Relaxed structures from a DFT study of a Si dangling bond (backed by two Si and one O) near the interface of HfSiO4 on Si(001)

They can include metastable forms and reference structures, such as a clean host or a free molecule. Learned potentials proposed many of the starting structures, and made any amorphous part.

A reaction's end (FH4Hf19O88Si123, net moment 1 μB), relaxed in r2SCAN:
235
Lattice="10.8885 0 0 0 10.8885 0 -1.2979 0.0441 32.6726" pbc="T T T"
O 9.226 1.424 0.138
O 1.147 3.926 0.071
O 3.579 6.801 0.064
Si 0.228 5.242 0.446
Si 4.818 5.763 0.418
Si 5.611 10.223 0.441
Si 7.413 8.629 0.622
Si 10.306 0.312 0.683
Si 8.095 2.487 0.65
Si 2.241 2.85 0.691
Si 2.553 7.921 0.725
Si 9.307 4.192 1.718
Si 6.468 1.21 1.772
Si 3.827 4.11 1.841
Si 6.43 6.859 1.795
Si 3.837 9.52 1.861
Si 9.159 9.548 1.891
Si 1.02 1.381 2.009
Si 1.096 6.725 2.054
Si 5.168 2.67 3.128
Si 7.865 5.479 3.088
Si 10.546 8.163 3.22
Si 2.45 10.876 3.218
Si 7.843 0.012 3.29
Si 10.565 2.831 3.259
Si 2.504 5.403 3.349
Si 5.113 8.139 3.285
Si 6.537 4.072 4.486
Si 3.789 1.376 4.564
Si 9.214 1.419 4.595
Si 9.177 6.805 4.561
Si 1.066 9.518 4.563
Si 6.485 9.521 4.625
Si 1.07 4.087 4.656
Si 3.804 6.808 4.684
Si 10.602 0.027 5.912
Si 7.859 2.76 5.944
Si 5.201 5.418 5.935
Si 10.567 5.473 5.944
Si 5.127 0.017 5.954
Si 2.428 2.702 5.969
Si 2.409 8.185 5.976
Si 7.852 8.158 5.964
Si 1.063 1.349 7.331
Si 6.502 1.384 7.295
Si 3.806 4.084 7.292
Si 9.226 4.105 7.322
Si 1.039 6.825 7.31
Si 6.516 6.788 7.341
Si 3.773 9.55 7.336
Si 9.239 9.546 7.275
Si 2.429 5.458 8.632
Si 7.87 10.897 8.634
Si -0.299 2.732 8.677
Si 5.157 2.74 8.663
Si 7.881 5.449 8.713
Si -0.304 8.195 8.66
Si 5.14 8.17 8.684
Si 2.42 10.897 8.712
Si 3.812 1.392 10.029
Si 9.203 1.363 10.02
Si 1.092 4.106 10.015
Si 3.758 6.808 10.036
Si 9.241 6.844 10.041
Si 6.529 9.541 10.027
Si 6.498 4.085 10.06
Si 1.051 9.519 10.053
Si 5.174 0.029 11.379
Si 7.838 2.694 11.413
Si 2.481 2.775 11.38
Si -0.264 5.482 11.366
Si 5.13 5.465 11.401
Si 2.409 8.159 11.426
Si 7.876 8.184 11.417
Si -0.329 10.888 11.372
Si 1.092 1.374 12.627
Si 9.236 4.11 12.658
Si 3.82 9.551 12.715
Si 6.478 1.349 12.842
Si 3.819 4.117 12.823
Si 1.058 6.799 12.821
Si 6.484 6.826 12.762
Si 9.221 9.553 12.797
Si -0.24 2.753 13.926
Si 2.431 0.038 14.001
Si 7.845 5.397 14.041
Si 5.159 8.242 14.139
Si 5.144 2.743 14.237
Si 2.46 5.472 14.202
Si -0.331 8.17 14.163
Si 7.839 10.86 14.209
Si 9.307 1.446 15.294
Si 1.045 4.035 15.416
Si 9.079 6.82 15.433
Si 1.142 9.562 15.4
Si 3.659 1.378 15.502
Si 6.595 4.072 15.575
Si 3.848 6.87 15.55
Si 6.512 9.492 15.685
Si -0.138 0.193 16.606
Si -0.505 5.303 16.586
Si 5.616 5.874 16.715
Si 8.351 2.967 16.796
Si 2.729 8.528 16.822
Si 4.89 10.791 16.824
Si 2.005 2.443 16.884
Si 7.314 7.543 16.89
O 9.354 4.203 17.251
O 0.892 1.272 17.37
O 3.84 9.643 17.526
H 9.974 10.336 17.627
O 0.316 6.18 17.678
O 5.352 0.82 18.11
O 8.199 2.045 18.105
H 5.242 5.516 18.106
O 2.062 8.214 18.285
O 2.369 2.984 18.365
O 7.625 7.541 18.504
Hf 0.576 7.171 19.316
O 3.148 0.65 19.62
Si 4.78 1.006 19.607
O -0.318 0.46 19.84
O 9.908 8.572 19.776
Hf 3.189 9.423 19.891
Hf 8.835 1.733 19.96
Hf 1.513 2.106 19.981
O 9.804 5.894 20.013
O 4.152 7.74 20.076
O 5.087 2.455 20.228
O -0.12 3.271 20.15
O 7.508 0.398 20.309
O 4.331 5.054 20.252
O 1.943 6.261 20.329
O 1.266 9.224 20.346
Hf 8.235 7.3 20.369
O 8.317 3.647 20.456
Si -0.234 9.852 20.512
O 5.2 10.546 20.476
Si 9.708 4.397 20.727
Si 3.516 6.381 20.733
Si 4.24 3.627 21.009
O 2.699 3.178 21.09
O 7.597 8.998 21.278
Si 6.619 10.373 21.448
O 7.039 6.237 21.661
O 1.389 0.958 21.885
O 9.332 1.674 22.111
O 3.171 9.766 22.051
O -0.629 9.916 22.075
O 9.956 4.74 22.302
O 3.63 6.591 22.312
O 9.291 7.371 22.352
O 4.903 3.888 22.5
O 5.738 9.257 22.614
Si 2.67 0.304 22.71
O 6.915 0.578 22.663
O 3.844 1.357 22.915
Si 8.021 1.679 23.129
Si 9.66 6.046 23.227
Hf 7.349 8.017 23.206
Hf -0.179 0.409 23.317
Hf 6.546 5.054 23.329
Hf 4.135 8.206 23.333
O 7.323 3.113 23.381
O 5.738 6.978 23.912
O 2.094 8.004 24.032
O 8.247 5.909 24.059
O 1.854 10.91 24.096
Hf 4.596 2.674 24.199
O 0.044 6.203 24.186
O 8.911 1.014 24.361
O 7.851 9.156 24.668
Si 1.344 6.833 24.89
O 5.67 1.284 25.042
O -0.228 10.037 24.959
O 5.629 4.39 25.168
O 2.437 5.672 25.216
O 3.989 9.252 25.167
O 3.029 3.122 25.315
Hf 1.754 9.452 25.723
Hf 8.873 10.339 25.803
Si 2.532 4.388 26.2
O 0.964 7.699 26.205
Si 5.91 1.101 26.609
Si 4.54 9.284 26.696
O 7.453 0.691 26.934
O 1.074 4.256 26.923
O -1.031 1.191 26.974
O 5.682 8.19 27.048
O 5.05 10.747 27.143
Hf 5.714 4.432 27.206
O 1.269 10.712 27.176
O 5.618 2.504 27.317
O 3.592 4.622 27.438
O 9.006 9.187 27.405
O 3.171 9.081 27.522
Si 0.251 0.803 27.834
O 7.626 4.716 27.756
O 1.124 2.036 28.487
O 5.212 6.15 28.61
Si 5.836 7.654 28.599
Hf 8.442 1.099 28.683
Hf 0.605 4.121 28.776
O 9.574 3.219 28.905
Si 8.5 8.9 28.904
Si 8.653 4.609 29.002
O 7.418 7.677 28.977
O -0.926 5.627 29.068
O -0.551 0.267 29.177
O 3.449 0.853 29.175
O 7.854 10.273 29.461
O 5.241 3.824 29.556
O 1.629 5.786 29.603
O 4.948 8.556 29.58
Hf 3.387 9.765 29.649
Si 2.275 1.758 29.738
Hf 3.671 5.089 29.678
O 7.178 2.079 29.769
O -1.072 8.521 29.828
O 2.376 3.402 29.893
O 1.623 8.864 29.917
Si 6.553 3.404 30.402
O 7.726 4.551 30.353
Hf 0.177 7.05 30.403
O 1.461 0.851 30.812
Hf 0.222 10.162 30.789
O 3.997 5.415 31.57
O 3.817 10.194 31.569
O -0.95 6.117 31.719
F 3.706 2.233 31.872
H 4.59 2.61 31.863
O 6.068 3.139 31.942
H 6.554 8.268 31.931
O -1.145 10.725 32.025
O 0.428 8.442 32.057

A reaction's end (FH4Hf19O88Si123, net moment 1 μB), relaxed in r2SCAN:
235
Lattice="10.8885 0 0 0 10.8885 0 -1.2979 0.0441 32.6726" pbc="T T T"
O 9.27 1.453 0.146
O 3.593 6.811 0.081
O 1.193 3.959 0.157
Si 4.825 5.765 0.434
Si 5.639 10.163 0.419
H 5.346 2.009 0.489
Si 0.239 5.265 0.47
Si 8.13 2.537 0.618
Si 7.454 8.606 0.616
Si 10.368 0.361 0.677
Si 2.55 7.929 0.718
Si 2.251 2.925 0.844
Si 6.297 1.377 1.528
Si 9.332 4.203 1.754
Si 6.45 6.859 1.802
Si 3.858 4.173 1.946
Si 3.842 9.528 1.851
Si 9.182 9.589 1.863
Si 1.028 1.405 2.078
Si 1.095 6.761 2.069
Si 7.883 5.49 3.11
Si 5.196 2.707 3.208
Si 10.549 8.203 3.232
Si 2.477 10.89 3.241
Si 7.843 0.034 3.263
Si 10.574 2.861 3.308
Si 5.118 8.15 3.279
Si 2.489 5.452 3.395
Si 6.568 4.101 4.536
Si 3.801 1.395 4.6
Si 9.2 1.437 4.596
Si 9.184 6.836 4.571
Si 1.079 9.541 4.58
Si 6.487 9.552 4.608
Si 1.074 4.117 4.698
Si 3.815 6.841 4.707
Si 10.602 0.048 5.918
Si 5.141 0.032 5.971
Si 2.436 2.724 5.997
Si 7.877 2.777 5.977
Si 5.208 5.444 5.96
Si 10.567 5.505 5.97
Si 2.417 8.21 5.998
Si 7.855 8.189 5.963
Si 1.062 1.371 7.345
Si 6.511 1.4 7.313
Si 3.815 4.105 7.313
Si 9.237 4.127 7.348
Si 1.046 6.848 7.33
Si 9.243 9.567 7.283
Si 6.523 6.819 7.354
Si 3.783 9.571 7.354
Si 7.877 0.025 8.65
Si 2.435 5.476 8.649
Si 2.423 0.03 8.722
Si -0.291 2.752 8.698
Si 5.165 2.757 8.678
Si 7.884 5.472 8.725
Si -0.301 8.216 8.672
Si 5.146 8.19 8.702
Si 3.817 1.41 10.04
Si 9.208 1.381 10.034
Si 1.1 4.123 10.032
Si 6.536 9.558 10.042
Si 6.503 4.103 10.072
Si 3.764 6.825 10.05
Si 9.247 6.862 10.052
Si 1.056 9.538 10.063
Si -0.325 0.015 11.383
Si 5.177 0.045 11.39
Si 7.842 2.71 11.425
Si 2.488 2.79 11.393
Si -0.26 5.498 11.376
Si 5.133 5.479 11.413
Si 2.412 8.175 11.436
Si 7.881 8.199 11.428
Si 1.097 1.386 12.635
Si 9.241 4.124 12.667
Si 3.824 9.564 12.723
Si 3.824 4.129 12.835
Si 1.062 6.813 12.83
Si 6.488 6.838 12.77
Si 9.226 9.566 12.807
Si 6.481 1.363 12.852
Si -0.235 2.764 13.931
Si 2.434 0.048 14.009
Si 7.847 5.407 14.047
Si 5.162 8.252 14.144
Si 5.147 2.753 14.247
Si 2.462 5.482 14.209
Si -0.327 8.182 14.171
Si 7.843 10.873 14.214
Si 9.313 1.457 15.297
Si 1.049 4.042 15.423
Si 9.082 6.828 15.436
Si 1.146 9.572 15.409
Si 3.661 1.385 15.51
Si 6.598 4.081 15.582
Si 3.851 6.878 15.553
Si 6.518 9.501 15.687
Si -0.136 0.203 16.612
Si -0.504 5.308 16.587
Si 5.619 5.883 16.718
Si 8.354 2.974 16.799
Si 2.732 8.531 16.825
Si 4.893 10.793 16.824
Si 2.008 2.45 16.892
Si 7.316 7.55 16.889
O 9.357 4.21 17.256
O 0.893 1.281 17.38
O 3.846 9.643 17.526
H 9.971 10.344 17.626
O 0.321 6.19 17.67
O 5.354 0.821 18.109
O 8.201 2.043 18.099
H 5.245 5.53 18.11
O 2.069 8.212 18.288
O 2.375 2.987 18.373
O 7.622 7.543 18.502
Hf 0.573 7.17 19.314
O 3.143 0.643 19.616
Si 4.775 0.999 19.605
O -0.32 0.452 19.838
O 9.904 8.567 19.77
Hf 3.187 9.416 19.894
Hf 8.83 1.722 19.957
Hf 1.508 2.096 19.98
O 9.804 5.886 20.002
O -0.124 3.261 20.141
O 4.145 7.732 20.094
O 5.083 2.447 20.224
O 4.322 5.045 20.239
O 7.501 0.385 20.297
O 1.934 6.25 20.323
O 1.261 9.215 20.345
O 8.313 3.638 20.444
Hf 8.235 7.291 20.364
Si -0.239 9.844 20.509
O 5.192 10.536 20.469
Si 9.704 4.388 20.715
Si 3.505 6.366 20.733
Si 4.234 3.619 20.999
O 2.694 3.168 21.092
O 7.593 8.988 21.271
Si 6.613 10.361 21.439
O 7.039 6.224 21.65
O 1.381 0.946 21.888
O 9.329 1.659 22.104
O 3.161 9.757 22.051
O -0.636 9.904 22.071
O 9.949 4.729 22.29
O 3.612 6.557 22.314
O 9.29 7.359 22.346
O 4.901 3.882 22.487
O 6.909 0.568 22.649
O 5.729 9.242 22.602
Si 2.661 0.292 22.716
O 3.835 1.345 22.91
Si 8.015 1.666 23.121
Si 9.655 6.032 23.219
Hf 7.339 8.002 23.195
Hf -0.187 0.393 23.316
Hf 6.549 5.039 23.32
Hf 4.122 8.185 23.315
O 7.335 3.11 23.361
O 5.731 6.962 23.894
O 2.067 7.989 24.007
O 8.244 5.899 24.051
O 1.85 10.901 24.107
Hf 4.578 2.679 24.18
O 0.04 6.171 24.179
O 8.901 0.989 24.349
O 7.833 9.137 24.661
Si 1.345 6.807 24.869
O 5.699 1.319 24.995
O -0.235 10.012 24.95
O 5.619 4.383 25.155
O 2.452 5.657 25.19
O 3.965 9.191 25.151
O 3.017 3.102 25.313
Hf 1.739 9.418 25.723
Hf 8.863 10.311 25.797
Si 2.541 4.383 26.187
O 0.971 7.659 26.195
Si 5.92 1.098 26.558
Si 4.532 9.26 26.673
O 7.45 0.671 26.907
O -1.051 1.158 26.942
O 1.08 4.268 26.908
O 5.067 10.725 27.03
O 5.652 8.155 27.054
Hf 5.722 4.423 27.196
O 5.645 2.492 27.294
O 1.165 10.556 27.256
O 3.599 4.602 27.427
O 8.975 9.162 27.406
O 3.161 9.102 27.506
O 7.649 4.727 27.685
Si 0.202 0.752 27.826
O 1.161 1.986 28.35
O 5.185 6.136 28.635
Si 5.785 7.647 28.616
Hf 8.402 1.095 28.667
O 9.591 3.216 28.842
Hf 0.628 4.069 28.753
Si 8.679 4.617 28.929
Si 8.459 8.886 28.904
O 3.625 0.83 29.017
O -0.886 5.62 29.013
O 7.369 7.677 28.999
O -0.609 0.327 29.201
Si 2.369 1.656 29.504
O 5.288 3.812 29.532
O 7.83 10.266 29.46
O 1.637 5.678 29.638
O 4.88 8.562 29.569
Hf 3.306 9.767 29.643
Hf 3.695 5.019 29.694
O 7.213 2.093 29.796
O 2.449 3.269 29.831
O -1.102 8.499 29.824
O 1.586 8.689 29.901
O 7.764 4.591 30.274
O 1.655 0.509 30.434
Si 6.6 3.438 30.409
Hf 0.196 6.997 30.365
Hf 0.182 10.059 30.715
O 3.967 5.365 31.591
O 3.832 10.173 31.555
O -0.925 6.082 31.711
H 6.592 8.229 31.928
O 6.202 3.282 31.952
O -0.993 10.819 32.049
O 0.402 8.42 32.057
F 1.657 2.234 32.28

A reaction's end (FH3Hf19O88Si123), relaxed in r2SCAN:
234
Lattice="10.8885 0 0 0 10.8885 0 -1.2979 0.0441 32.6726" pbc="T T T"
O 9.259 1.441 0.134
O 1.227 3.936 0.116
O 3.597 6.828 0.066
Si 4.832 5.789 0.427
Si 5.627 10.26 0.436
Si 0.261 5.234 0.463
Si 8.115 2.51 0.627
Si 7.439 8.667 0.616
Si 10.367 0.36 0.676
Si 2.549 7.936 0.715
Si 2.287 2.926 0.844
Si 9.335 4.189 1.734
Si 6.486 1.252 1.757
Si 6.461 6.886 1.784
Si 3.845 9.54 1.845
Si 3.873 4.195 1.94
Si 9.201 9.584 1.871
Si 1.04 1.409 2.063
Si 1.111 6.741 2.062
Si 7.894 5.5 3.085
Si 5.207 2.698 3.158
Si 10.564 8.188 3.22
Si 2.477 10.889 3.236
Si 7.864 0.039 3.27
Si 10.584 2.859 3.297
Si 5.129 8.162 3.273
Si 2.508 5.455 3.404
Si 6.575 4.098 4.504
Si 3.815 1.397 4.577
Si 9.228 1.434 4.604
Si 9.196 6.83 4.563
Si 1.087 9.533 4.575
Si 6.507 9.544 4.613
Si 1.085 4.114 4.691
Si 3.833 6.849 4.706
Si 10.618 0.042 5.919
Si 5.224 5.44 5.945
Si 5.154 0.034 5.958
Si 2.45 2.719 5.984
Si 7.886 2.78 5.959
Si 10.579 5.502 5.963
Si 2.429 8.211 5.995
Si 7.867 8.18 5.962
Si 1.079 1.366 7.339
Si 6.523 1.402 7.302
Si 3.827 4.104 7.301
Si 9.245 4.126 7.338
Si 1.058 6.846 7.324
Si 6.536 6.811 7.348
Si 3.796 9.574 7.347
Si 9.255 9.562 7.281
Si 7.887 0.024 8.641
Si 2.446 5.474 8.641
Si 2.436 0.027 8.72
Si -0.281 2.749 8.687
Si 5.176 2.756 8.669
Si 7.895 5.467 8.723
Si -0.29 8.213 8.669
Si 5.156 8.187 8.692
Si 3.828 1.409 10.035
Si 9.218 1.378 10.027
Si 1.109 4.12 10.024
Si 3.774 6.824 10.043
Si 9.257 6.86 10.049
Si 6.545 9.557 10.034
Si 6.512 4.101 10.068
Si 1.066 9.535 10.06
Si 5.187 0.043 11.385
Si 7.851 2.707 11.419
Si 2.496 2.788 11.387
Si -0.25 5.495 11.372
Si 5.141 5.478 11.408
Si 2.422 8.172 11.432
Si 7.889 8.197 11.423
Si -0.317 10.901 11.378
Si 1.105 1.385 12.63
Si 9.248 4.122 12.662
Si 3.832 9.563 12.719
Si 6.489 1.361 12.848
Si 3.831 4.129 12.83
Si 1.07 6.811 12.826
Si 6.495 6.837 12.766
Si 9.233 9.565 12.803
Si -0.229 2.762 13.928
Si 2.441 0.047 14.005
Si 7.854 5.406 14.043
Si 5.168 8.251 14.143
Si 5.153 2.751 14.242
Si 2.468 5.481 14.207
Si -0.321 8.18 14.167
Si 7.849 10.87 14.212
Si 9.318 1.456 15.294
Si 1.054 4.041 15.42
Si 9.086 6.828 15.434
Si 1.151 9.571 15.404
Si 3.666 1.385 15.508
Si 6.603 4.08 15.577
Si 3.856 6.877 15.552
Si 6.521 9.501 15.687
Si -0.131 0.201 16.608
Si -0.501 5.307 16.584
Si 5.623 5.88 16.716
Si 8.358 2.972 16.796
Si 2.734 8.531 16.825
Si 4.895 10.794 16.825
Si 2.011 2.45 16.891
Si 7.319 7.549 16.888
O 9.36 4.207 17.253
O 0.896 1.28 17.378
O 3.848 9.643 17.526
H 9.977 10.34 17.622
O 0.321 6.188 17.671
O 5.351 0.822 18.111
O 8.201 2.042 18.097
H 5.251 5.526 18.107
O 2.067 8.214 18.287
O 2.373 2.987 18.373
O 7.623 7.542 18.502
Hf 0.571 7.171 19.313
O 3.139 0.644 19.617
Si 4.771 1 19.606
O -0.325 0.453 19.837
O 9.9 8.567 19.771
Hf 3.184 9.418 19.896
Hf 8.825 1.722 19.957
Hf 1.504 2.097 19.979
O 9.8 5.887 20.004
O -0.127 3.262 20.143
O 4.142 7.733 20.092
O 5.078 2.448 20.228
O 4.319 5.046 20.245
O 7.495 0.387 20.298
O 1.931 6.252 20.323
O 1.257 9.216 20.344
O 8.309 3.639 20.443
Hf 8.23 7.291 20.366
Si -0.243 9.845 20.509
O 5.187 10.537 20.471
Si 9.7 4.389 20.716
Si 3.502 6.369 20.734
Si 4.228 3.62 21.004
O 2.688 3.169 21.093
O 7.585 8.988 21.273
Si 6.607 10.363 21.441
O 7.033 6.224 21.654
O 1.373 0.947 21.889
O 9.322 1.66 22.105
O 3.155 9.759 22.054
O -0.641 9.904 22.071
O 9.942 4.73 22.292
O 3.606 6.565 22.316
O 9.282 7.361 22.347
O 4.892 3.882 22.494
O 5.721 9.244 22.607
Si 2.652 0.294 22.718
O 6.901 0.571 22.651
O 3.824 1.349 22.916
Si 8.009 1.668 23.121
Si 9.648 6.033 23.221
Hf 7.331 8.003 23.196
Hf -0.195 0.394 23.317
Hf 6.542 5.039 23.325
Hf 4.115 8.188 23.323
O 7.332 3.114 23.362
O 5.723 6.963 23.898
O 2.06 7.993 24.011
O 8.236 5.901 24.055
O 1.841 10.901 24.108
Hf 4.562 2.684 24.188
O 0.032 6.175 24.182
O 8.892 0.991 24.351
O 7.825 9.139 24.661
Si 1.335 6.811 24.872
O 5.685 1.322 25
O -0.246 10.014 24.953
O 5.612 4.384 25.162
O 2.44 5.66 25.195
O 3.955 9.19 25.164
O 3.001 3.106 25.322
Hf 1.73 9.423 25.728
Hf 8.852 10.314 25.798
Si 2.523 4.388 26.195
O 0.962 7.664 26.2
Si 5.906 1.1 26.563
Si 4.517 9.266 26.687
O 7.436 0.671 26.911
O -1.069 1.165 26.944
O 1.063 4.277 26.918
O 5.051 10.732 27.042
O 5.638 8.162 27.071
Hf 5.706 4.424 27.205
O 1.155 10.573 27.249
O 5.631 2.495 27.298
O 3.585 4.608 27.433
O 8.96 9.16 27.405
O 3.148 9.113 27.522
O 7.624 4.723 27.725
Si 0.185 0.759 27.824
O 1.136 1.997 28.355
O 5.169 6.142 28.649
Si 5.773 7.653 28.632
Hf 8.385 1.095 28.673
Hf 0.6 4.076 28.762
O 9.565 3.206 28.869
Si 8.45 8.883 28.904
O 3.597 0.849 29.018
Si 8.648 4.602 28.972
O -0.919 5.609 29.043
O 7.358 7.676 29.01
O -0.622 0.321 29.196
Si 2.341 1.671 29.511
O 5.256 3.805 29.543
O 7.823 10.263 29.464
O 1.618 5.69 29.635
O 4.873 8.573 29.588
Hf 3.675 5.029 29.694
Hf 3.309 9.79 29.663
O 7.174 2.074 29.799
O 2.416 3.283 29.841
O -1.105 8.498 29.818
O 1.595 8.709 29.923
O 7.73 4.557 30.319
Si 6.554 3.408 30.43
Hf 0.185 7.002 30.377
O 1.629 0.537 30.453
Hf 0.175 10.065 30.712
O 3.967 5.376 31.587
O 3.848 10.263 31.56
O -0.926 6.073 31.716
H 6.566 8.304 31.92
O 6.125 3.213 31.968
O -1 10.821 32.044
O 0.384 8.42 32.06
F 1.799 2.226 32.349

A reaction's end (FH4Hf19O88Si123, net moment 1 μB), relaxed in HSE06:
235
Lattice="10.8885 0 0 0 10.8885 0 -1.2979 0.0441 32.6726" pbc="T T T"
O 1.143 3.923 0.113
O 3.58 6.8 0.099
O 9.233 1.417 0.166
Si 4.815 5.761 0.437
Si 0.225 5.238 0.473
Si 5.608 10.221 0.467
Si 10.309 0.306 0.711
Si 8.101 2.479 0.664
Si 2.237 2.849 0.728
Si 2.549 7.918 0.741
Si 7.407 8.632 0.657
Si 9.305 4.187 1.738
Si 6.469 1.207 1.788
Si 6.426 6.855 1.816
Si 3.826 4.113 1.866
Si 3.834 9.515 1.88
Si 9.155 9.55 1.92
Si 1.015 1.378 2.04
Si 1.092 6.726 2.073
Si 5.169 2.668 3.142
Si 7.863 5.476 3.104
Si 10.542 8.161 3.24
Si 2.45 10.873 3.237
Si 7.839 0.014 3.309
Si 10.56 2.83 3.28
Si 5.109 8.135 3.3
Si 2.502 5.405 3.367
Si 6.536 4.069 4.499
Si 3.79 1.375 4.576
Si 9.21 1.419 4.611
Si 9.175 6.802 4.574
Si 1.065 9.516 4.578
Si 6.481 9.518 4.637
Si 1.069 4.087 4.669
Si 3.801 6.808 4.7
Si 10.6 0.026 5.92
Si 5.2 5.416 5.943
Si 5.126 0.015 5.963
Si 2.427 2.7 5.976
Si 7.857 2.76 5.956
Si 10.565 5.472 5.954
Si 2.407 8.184 5.987
Si 7.85 8.155 5.972
Si 1.062 1.347 7.335
Si 6.5 1.382 7.301
Si 3.805 4.082 7.296
Si 9.225 4.104 7.329
Si 1.037 6.823 7.317
Si 6.514 6.786 7.346
Si 3.771 9.549 7.342
Si 9.238 9.544 7.279
Si 2.429 5.457 8.632
Si 7.869 10.896 8.634
Si -0.299 2.73 8.677
Si 5.156 2.739 8.664
Si 7.88 5.448 8.715
Si -0.306 8.194 8.661
Si 5.139 8.168 8.684
Si 2.417 10.896 8.714
Si 3.81 1.391 10.026
Si 9.202 1.362 10.017
Si 1.093 4.103 10.01
Si 3.757 6.807 10.033
Si 9.241 6.843 10.038
Si 6.529 9.539 10.023
Si 6.497 4.083 10.058
Si 1.05 9.518 10.052
Si 5.174 0.029 11.369
Si 7.838 2.692 11.407
Si 2.482 2.775 11.374
Si -0.263 5.48 11.355
Si 5.13 5.465 11.394
Si 2.41 8.158 11.419
Si 7.875 8.183 11.41
Si -0.331 10.888 11.367
Si 1.091 1.374 12.617
Si 9.236 4.11 12.645
Si 3.822 9.551 12.702
Si 6.476 1.347 12.831
Si 3.821 4.117 12.813
Si 1.059 6.795 12.807
Si 6.484 6.825 12.751
Si 9.219 9.552 12.787
Si -0.242 2.754 13.912
Si 2.437 0.039 13.984
Si 7.846 5.397 14.024
Si -0.33 8.166 14.142
Si 5.162 8.242 14.123
Si 5.147 2.743 14.222
Si 2.462 5.473 14.188
Si 7.834 10.856 14.194
Si 9.3 1.445 15.272
Si 1.047 4.036 15.397
Si 9.079 6.82 15.412
Si 1.146 9.556 15.37
Si 3.663 1.38 15.486
Si 3.853 6.873 15.529
Si 6.601 4.072 15.556
Si 6.51 9.487 15.671
Si -0.138 0.185 16.564
Si -0.504 5.304 16.562
Si 5.623 5.876 16.689
Si 8.354 2.966 16.779
Si 2.732 8.532 16.802
Si 4.889 10.792 16.811
Si 1.999 2.436 16.858
Si 7.321 7.542 16.874
O 9.357 4.202 17.214
O 0.896 1.259 17.31
O 3.835 9.649 17.506
H 9.986 10.333 17.595
O 0.303 6.18 17.662
O 5.349 0.813 18.101
O 8.208 2.061 18.097
H 5.239 5.513 18.074
O 2.346 2.966 18.345
O 2.067 8.213 18.261
O 7.638 7.538 18.484
Hf 0.587 7.17 19.293
O 3.158 0.657 19.619
Si 4.788 1.01 19.6
O -0.32 0.46 19.826
O 9.921 8.569 19.765
Hf 3.197 9.429 19.879
Hf 8.837 1.738 19.952
Hf 1.527 2.118 19.986
O 9.816 5.896 20.01
O 4.155 7.746 20.053
O 5.092 2.461 20.214
O -0.112 3.271 20.155
O 7.506 0.409 20.308
O 4.347 5.065 20.251
O 1.957 6.267 20.304
O 1.274 9.231 20.319
Hf 8.246 7.305 20.355
O 8.333 3.652 20.453
Si -0.224 9.854 20.495
O 5.206 10.553 20.471
Si 9.721 4.402 20.724
Si 3.524 6.392 20.717
Si 4.256 3.636 21.001
O 2.717 3.191 21.081
O 7.597 9 21.265
Si 6.625 10.377 21.441
O 7.059 6.244 21.659
O 1.394 0.965 21.879
O 3.175 9.775 22.044
O 9.334 1.669 22.106
O -0.61 9.918 22.055
O 9.967 4.749 22.296
O 3.632 6.619 22.292
O 9.296 7.375 22.341
O 4.916 3.888 22.493
O 5.746 9.26 22.607
Si 2.67 0.307 22.704
O 6.925 0.574 22.66
O 3.833 1.365 22.925
Si 8.027 1.677 23.125
Si 9.667 6.055 23.216
Hf 7.356 8.019 23.191
Hf -0.178 0.405 23.306
Hf 6.564 5.053 23.322
Hf 4.143 8.214 23.334
O 7.335 3.112 23.374
O 5.746 6.978 23.892
O 8.259 5.913 24.049
O 2.107 8 24.042
O 1.848 10.906 24.082
Hf 4.588 2.687 24.199
O 0.05 6.213 24.173
O 8.918 1.011 24.353
O 7.869 9.144 24.662
Si 1.343 6.837 24.892
O 5.662 1.304 25.045
O -0.23 10.046 24.951
O 5.638 4.392 25.162
O 2.425 5.675 25.232
O 3.981 9.252 25.178
O 3.029 3.137 25.319
Hf 1.747 9.458 25.718
Hf 8.87 10.336 25.8
Si 2.53 4.392 26.211
O 0.954 7.708 26.195
Si 5.909 1.108 26.605
Si 4.526 9.296 26.707
O 7.447 0.686 26.93
O 1.081 4.25 26.939
O -1.044 1.186 26.986
O 5.658 8.196 27.061
O 5.045 10.758 27.136
Hf 5.715 4.437 27.206
O 1.253 10.721 27.163
O 5.632 2.511 27.317
O 3.597 4.623 27.443
O 9 9.195 27.412
O 3.16 9.105 27.533
Si 0.239 0.798 27.841
O 7.624 4.719 27.765
O 1.11 2.028 28.496
O 5.204 6.149 28.616
Si 5.82 7.655 28.606
Hf 8.433 1.093 28.683
Hf 0.598 4.113 28.785
O 9.567 3.214 28.904
Si 8.493 8.901 28.907
Si 8.647 4.599 29.008
O 7.402 7.689 28.976
O -0.932 5.612 29.086
O -0.559 0.263 29.183
O 3.435 0.846 29.194
O 7.854 10.272 29.469
O 5.244 3.828 29.573
O 1.616 5.772 29.623
O 4.932 8.548 29.59
Si 2.258 1.747 29.744
Hf 3.668 5.078 29.695
Hf 3.379 9.764 29.678
O 7.176 2.077 29.771
O -1.083 8.511 29.835
O 2.368 3.389 29.894
O 1.613 8.869 29.934
Si 6.556 3.396 30.412
O 7.726 4.541 30.359
Hf 0.162 7.037 30.42
O 1.449 0.841 30.815
Hf 0.205 10.154 30.798
O 3.979 5.414 31.587
O 3.82 10.19 31.595
O -0.95 6.105 31.743
F 3.71 2.253 31.92
H 4.595 2.611 31.897
O 6.081 3.126 31.952
H 6.551 8.273 31.967
O 0.429 8.428 32.066
O -1.134 10.713 32.063
